Relaxed surfaces of Hf2In4C5 (R-3m)

Miller indices refer to the conventional cell with roughly a = 3.6 Å, c = 45.5 Å. A slab's termination, or an adsorbate's site, needn't be the most stable one. Unless it was free, the lattice is the bulk crystal's, which may come from another functional.

A (0001) slab (5 C, 2 Hf and 4 In atoms), relaxed in r2SCAN:
11
Lattice="3.5518 0 0 -1.7759 3.0759 0 0 0 27.7269" pbc="T T F"
In 0 0 7.528
C 0 2.051 7.934
In 0 2.051 10.153
C 0 0 11.304
Hf 1.776 1.025 12.562
C 0 2.051 13.863
Hf 0 0 15.165
C 1.776 1.025 16.423
In 0 2.051 17.574
C 0 2.051 19.793
In 1.776 1.025 20.199
